Relaxed structures from a DFT study of Cu substituting for Al at the Σ9 (221)[1-10] symmetric tilt grain boundary in CsCl-type RuAl

They can include metastable forms and reference structures, such as a clean host or a free molecule. Learned potentials proposed many of the starting structures, and made any amorphous part.

A bicrystal and its third vector (Al71CuRu72), relaxed in r2SCAN:
144
Lattice="6.328 6.328 0.004 -6.328 6.328 0.0039 0.0001 0.0153 24.4016" pbc="T T T"
Ru 2.11 4.213 0
Al -2.109 9.146 0.005
Ru -4.218 7.877 1.27
Ru 0.002 7.877 1.262
Ru 4.218 7.877 1.263
Al -2.108 6.268 1.663
Al 2.11 6.27 1.669
Al 0 12.596 1.667
Ru -4.218 4.909 2.187
Ru 0.002 4.909 2.184
Ru 4.218 4.909 2.188
Al -2.108 3.624 2.644
Al 2.11 3.626 2.649
Al 0 9.952 2.648
Ru 0.001 2.117 2.928
Ru -2.109 8.445 2.936
Ru 2.11 8.446 2.934
Al -4.218 7.011 3.686
Al 0.001 7.014 3.678
Al 4.219 7.014 3.678
Ru -2.107 5.637 4.16
Ru 2.11 5.64 4.166
Ru -0.001 11.965 4.164
Al 0.001 4.193 4.638
Al -2.109 10.521 4.646
Al 2.11 10.521 4.648
Ru -2.108 2.819 5.083
Ru 2.11 2.821 5.09
Ru 0 9.147 5.087
Al 0 1.447 5.546
Al -2.108 7.775 5.554
Al 2.11 7.773 5.568
Ru -4.218 6.328 6.112
Ru 0.005 6.329 6.101
Ru 4.215 6.329 6.101
Al -2.108 4.881 6.656
Al 2.11 4.888 6.666
Al 0 11.209 6.66
Ru 0.003 3.511 7.119
Ru -2.111 9.839 7.127
Ru 2.11 9.836 7.132
Al -2.112 2.138 7.547
Al 2.11 2.137 7.56
Al 0.004 8.466 7.551
Ru -0.003 0.692 8.044
Ru -2.105 7.02 8.052
Ru 2.11 7.014 8.083
Al 0.001 5.642 8.516
Al 4.219 5.642 8.521
Al -4.218 5.652 8.522
Ru -2.101 4.211 9.292
Ru 2.11 4.232 9.32
Ru -0.007 10.539 9.296
Al -0.003 2.706 9.552
Al -2.106 9.034 9.56
Al 2.11 9.029 9.574
Ru 0.018 7.748 9.983
Ru 4.202 7.748 9.983
Ru -4.218 7.766 10.008
Al -0.006 0.076 10.538
Al -2.102 6.404 10.546
Cu 2.11 6.354 10.693
Ru -4.218 4.794 10.932
Ru 0.016 4.783 10.923
Ru 4.204 4.783 10.928
Ru -0.004 2.132 12.186
Al -2.098 3.546 12.238
Al -4.218 6.955 12.198
Al 0.039 6.96 12.175
Al 4.182 6.96 12.175
Ru -2.103 8.46 12.194
Ru 2.11 8.515 12.206
Al -0.01 9.874 12.244
Al 2.11 3.525 12.263
Ru 0.006 4.814 13.449
Ru -4.218 4.811 13.461
Ru 4.214 4.814 13.454
Al -0.006 0.09 13.852
Al -2.101 6.418 13.86
Al 2.11 6.415 13.862
Ru -4.218 7.784 14.38
Ru 0.002 7.778 14.369
Ru 4.218 7.778 14.369
Al -0.001 2.739 14.832
Al -2.106 9.067 14.84
Al 2.11 9.062 14.843
Ru -2.109 4.245 15.123
Ru 2.11 4.245 15.137
Ru 0.001 10.573 15.127
Al -4.218 5.682 15.869
Al -0.001 5.679 15.867
Al 4.221 5.679 15.871
Ru 0.001 0.727 16.35
Ru -2.108 7.055 16.357
Ru 2.11 7.051 16.357
Al -2.109 2.168 16.825
Al 2.11 2.169 16.833
Al 0.002 8.496 16.829
Ru 0 3.543 17.276
Ru -2.107 9.871 17.283
Ru 2.11 9.872 17.279
Al -2.109 4.914 17.737
Al 2.11 4.912 17.745
Al 0.002 11.242 17.741
Ru -4.218 6.362 18.301
Ru 0.001 6.361 18.296
Ru 4.22 6.361 18.296
Al 0.001 1.481 18.846
Al 2.11 7.809 18.849
Al -2.108 7.809 18.854
Ru -2.109 2.85 19.308
Ru 2.11 2.849 19.314
Ru 0.001 9.177 19.312
Al 0.001 4.224 19.754
Al -2.108 10.552 19.762
Al 2.11 10.553 19.758
Ru -2.108 5.669 20.232
Ru 2.11 5.669 20.237
Ru 0.001 11.997 20.236
Al -4.218 7.042 20.726
Al 0.001 7.042 20.72
Al 4.219 7.042 20.72
Ru 0.001 2.147 21.465
Ru -2.108 8.475 21.473
Ru 2.11 8.476 21.467
Al -2.108 3.656 21.748
Al 2.11 3.656 21.754
Al 0.001 9.984 21.752
Ru -4.218 4.939 22.209
Ru 0.001 4.94 22.209
Ru 4.219 4.94 22.213
Al -2.109 6.299 22.73
Al 2.11 6.3 22.733
Al 0.001 12.627 22.734
Ru -4.218 7.908 23.142
Ru 0 7.908 23.135
Ru 4.22 7.908 23.135
Al 0.001 2.833 24.399
Ru -2.108 4.228 24.396
Al -4.218 5.737 24.399
Al 0.001 5.738 24.397
Al 4.219 5.738 24.401
Al 2.11 9.162 24.399
Ru 0.001 10.556 24.4
